Relaxed structures: Im-3m Cr(110) on I-42d ZnGeAs2(101)

6 cells of Cr(110) on 2 of ZnGeAs2(101), with [001] along [010]; the film is strained by +0.0% and −4.2% in the plane and +2.3% along its normal. The learned potential PET-MAD placed the film on the substrate, for up to three pairs of terminations. DFT then relaxed up to 6 Å on each side of the interface, with the rest of the substrate held and the rest of the film rigid, and the same atoms of each slab alone.

The interface (As40Cr72Ge20Zn20), relaxed in r2SCAN+rVV10:
152
Lattice="5.655 0 0 0 12.5163 0 0 0 50.4" pbc="T T F"
As 1.782 1.781 6.683
Zn 0.07 0.329 7.2
Zn 0.447 3.404 7.912
As 1.59 5.558 8.048
As 4.089 11.472 8.137
Ge 2.817 0.983 8.737
As 1.464 9.242 9.149
Ge 0.309 7.188 9.245
As 4.263 2.873 9.408
Ge 2.864 4.763 9.989
Ge 5.639 11.012 10.002
As 1.414 0.39 10.669
As 4.168 6.7 10.719
Zn 2.746 8.642 11.217
Zn 0.025 2.287 11.296
As 1.433 4.185 11.906
As 4.24 10.441 11.92
Zn 0 6.064 12.543
Zn 2.828 12.322 12.543
As 4.241 1.691 13.177
As 1.414 7.95 13.177
Ge 2.828 3.574 13.805
Ge 0 9.832 13.805
As 4.238 5.458 14.435
As 1.41 11.716 14.435
Ge 0 1.083 15.066
Ge 2.828 7.342 15.066
As 1.414 2.966 15.693
As 4.241 9.224 15.693
Zn 0 4.851 16.327
Zn 2.828 11.109 16.327
As 4.245 0.477 16.958
As 1.417 6.735 16.958
Zn 2.828 2.361 17.588
Zn 0 8.619 17.588
As 4.241 4.247 18.222
As 1.414 10.505 18.222
Ge 2.828 6.129 18.85
Ge 0 12.387 18.85
As 1.41 1.754 19.48
As 4.238 8.013 19.48
Ge 0 3.638 20.111
Ge 2.828 9.897 20.111
As 1.414 5.521 20.738
As 4.241 11.779 20.738
Zn 2.828 1.148 21.372
Zn 0 7.406 21.372
As 4.245 3.032 22.003
As 1.417 9.29 22.003
Zn 2.828 4.916 22.633
Zn 0 11.174 22.633
As 1.414 0.543 23.267
As 4.241 6.801 23.267
Ge 0 2.426 23.895
Ge 2.828 8.684 23.895
As 1.41 4.309 24.525
As 4.238 10.568 24.525
Ge 0 6.194 25.156
Ge 2.828 12.452 25.156
As 4.241 1.818 25.783
As 1.414 8.076 25.783
Zn 0.1 10.023 26.351
Zn 2.735 3.658 26.484
As 4.059 5.626 26.907
As 1.562 11.853 27.13
Zn 0.247 1.321 27.498
Zn 2.929 7.64 27.657
As 4.586 9.34 28.318
As 1.195 3.243 28.536
Ge 5.258 5.064 28.89
Ge 2.973 10.962 28.938
As 1.2 6.845 29.266
Ge 0.143 8.699 30.511
Zn 1.981 10.245 30.942
As 0.805 0.247 31.026
Ge 1.102 2.897 31.005
As 4.012 3.968 30.962
Zn 2.133 5.64 31.043
As 3.851 12.445 30.968
As 3.668 7.745 31.215
Cr 3.718 1.659 32.963
Cr 3.76 5.802 33.028
Cr 3.689 9.942 32.99
Cr 2.255 11.996 33.009
Cr 0.891 1.633 33.127
Cr 5.198 3.725 33.057
Cr 2.32 3.769 33.05
Cr 0.818 9.896 33.104
Cr 5.129 12.009 33.092
Cr 0.88 5.819 33.234
Cr 2.258 7.854 33.181
Cr 5.133 7.864 33.186
Cr 2.309 1.614 35.128
Cr 5.123 1.618 35.142
Cr 3.727 3.701 35.133
Cr 3.699 12.043 35.126
Cr 0.901 3.684 35.181
Cr 2.306 5.779 35.191
Cr 5.119 5.776 35.199
Cr 0.873 7.88 35.23
Cr 3.702 7.876 35.183
Cr 2.285 9.966 35.154
Cr 5.108 9.965 35.18
Cr 0.879 12.043 35.155
Cr 0.883 1.61 37.25
Cr 3.711 1.614 37.244
Cr 2.293 12.051 37.246
Cr 5.118 12.051 37.249
Cr 2.301 3.692 37.254
Cr 5.126 3.695 37.257
Cr 0.883 5.78 37.272
Cr 3.71 5.783 37.262
Cr 2.292 7.877 37.269
Cr 5.12 7.876 37.273
Cr 0.877 9.969 37.263
Cr 3.703 9.966 37.256
Cr 2.295 1.615 39.351
Cr 5.122 1.615 39.351
Cr 0.881 3.701 39.351
Cr 3.708 3.701 39.351
Cr 2.295 5.787 39.351
Cr 5.122 5.787 39.351
Cr 0.881 7.873 39.351
Cr 3.708 7.873 39.351
Cr 2.295 9.959 39.351
Cr 5.122 9.959 39.351
Cr 0.881 12.045 39.351
Cr 3.708 12.045 39.351
Cr 0.881 1.615 41.486
Cr 3.708 1.615 41.486
Cr 2.295 3.701 41.486
Cr 5.122 3.701 41.486
Cr 0.881 5.787 41.486
Cr 3.708 5.787 41.486
Cr 2.295 7.873 41.486
Cr 5.122 7.873 41.486
Cr 0.881 9.959 41.486
Cr 3.708 9.959 41.486
Cr 2.295 12.045 41.486
Cr 5.122 12.045 41.486
Cr 2.295 1.615 43.621
Cr 5.122 1.615 43.621
Cr 0.881 3.701 43.621
Cr 3.708 3.701 43.621
Cr 2.295 5.787 43.621
Cr 5.122 5.787 43.621
Cr 0.881 7.873 43.621
Cr 3.708 7.873 43.621
Cr 2.295 9.959 43.621
Cr 5.122 9.959 43.621
Cr 0.881 12.045 43.621
Cr 3.708 12.045 43.621

The strained slab of Im-3m Cr(110) alone (Cr72), relaxed in r2SCAN+rVV10:
72
Lattice="5.655 0 0 0 12.5163 0 0 0 24" pbc="T T F"
Cr 0.87 1.631 6.748
Cr 3.697 1.631 6.748
Cr 2.284 3.717 6.748
Cr 5.111 3.717 6.748
Cr 0.87 5.803 6.748
Cr 3.697 5.803 6.748
Cr 2.284 7.889 6.748
Cr 5.111 7.889 6.748
Cr 0.87 9.976 6.748
Cr 3.697 9.976 6.748
Cr 2.284 12.062 6.748
Cr 5.111 12.062 6.748
Cr 2.284 1.631 8.851
Cr 5.111 1.631 8.851
Cr 0.87 3.717 8.851
Cr 3.698 3.717 8.851
Cr 2.284 5.804 8.851
Cr 5.111 5.804 8.851
Cr 0.87 7.89 8.851
Cr 3.698 7.89 8.851
Cr 2.284 9.976 8.851
Cr 5.111 9.976 8.851
Cr 0.87 12.062 8.851
Cr 3.698 12.062 8.851
Cr 0.87 1.631 10.957
Cr 3.698 1.631 10.957
Cr 2.284 3.717 10.957
Cr 5.111 3.717 10.957
Cr 0.87 5.804 10.957
Cr 3.698 5.804 10.957
Cr 2.284 7.89 10.957
Cr 5.111 7.89 10.957
Cr 0.87 9.976 10.957
Cr 3.698 9.976 10.957
Cr 2.284 12.062 10.957
Cr 5.111 12.062 10.957
Cr 2.284 1.631 13.067
Cr 5.111 1.631 13.067
Cr 0.87 3.717 13.067
Cr 3.698 3.717 13.067
Cr 2.284 5.803 13.067
Cr 5.111 5.803 13.067
Cr 0.87 7.889 13.067
Cr 3.698 7.889 13.067
Cr 2.284 9.976 13.067
Cr 5.111 9.976 13.067
Cr 0.87 12.062 13.067
Cr 3.698 12.062 13.067
Cr 0.87 1.631 15.202
Cr 3.698 1.631 15.202
Cr 2.284 3.717 15.202
Cr 5.111 3.717 15.202
Cr 0.87 5.803 15.202
Cr 3.698 5.803 15.202
Cr 2.284 7.889 15.202
Cr 5.111 7.889 15.202
Cr 0.87 9.976 15.202
Cr 3.698 9.976 15.202
Cr 2.284 12.062 15.202
Cr 5.111 12.062 15.202
Cr 2.284 1.631 17.337
Cr 5.111 1.631 17.337
Cr 0.87 3.717 17.337
Cr 3.698 3.717 17.337
Cr 2.284 5.803 17.337
Cr 5.111 5.803 17.337
Cr 0.87 7.889 17.337
Cr 3.698 7.889 17.337
Cr 2.284 9.976 17.337
Cr 5.111 9.976 17.337
Cr 0.87 12.062 17.337
Cr 3.698 12.062 17.337
